Relaxed crystal structures

K2MgSnS4 (I-4), relaxed in r2SCAN:
{"group": "I-4", "cell": {"a": 7.187, "c": 8.702}, "sites": [["K", "2a", 0, 0, 0], ["K", "2c", 0, 0.5, 0.25], ["Mg", "2b", 0, 0, 0.5], ["Sn", "2d", 0, 0.5, 0.75], ["S", "8g", 0.1665, 0.2642, 0.6106]]}

MgSnN2 (I41/amd), relaxed in r2SCAN:
{"group": "I4_1/amd", "origin": 1, "cell": {"a": 4.459, "c": 8.975}, "sites": [["Sn", "4a", 0, 0, 0], ["Mg", "4b", 0, 0, 0.5], ["N", "8e", 0, 0, 0.2403]]}

CaMgSn2N4 (R-3m), relaxed in r2SCAN:
{"group": "R-3m", "cell": {"a": 3.237, "c": 32.079}, "sites": [["Ca", "3a", 0, 0, 0], ["Mg", "3b", 0, 0, 0.5], ["Sn", "6c", 0, 0, 0.2466], ["N", "6c", 0, 0, 0.125], ["N", "6c", 0, 0, 0.3823]]}

LiLuSn2N4 (P2/m), relaxed in r2SCAN:
{"group": "P2/m", "cell": {"a": 5.519, "b": 3.262, "c": 5.59, "beta": 108.09}, "sites": [["Li", "1a", 0, 0, 0], ["Lu", "1e", 0.5, 0.5, 0], ["Sn", "1f", 0, 0.5, 0.5], ["Sn", "1g", 0.5, 0, 0.5], ["N", "2m", 0.7548, 0, 0.2601], ["N", "2n", 0.2622, 0.5, 0.2792]]}
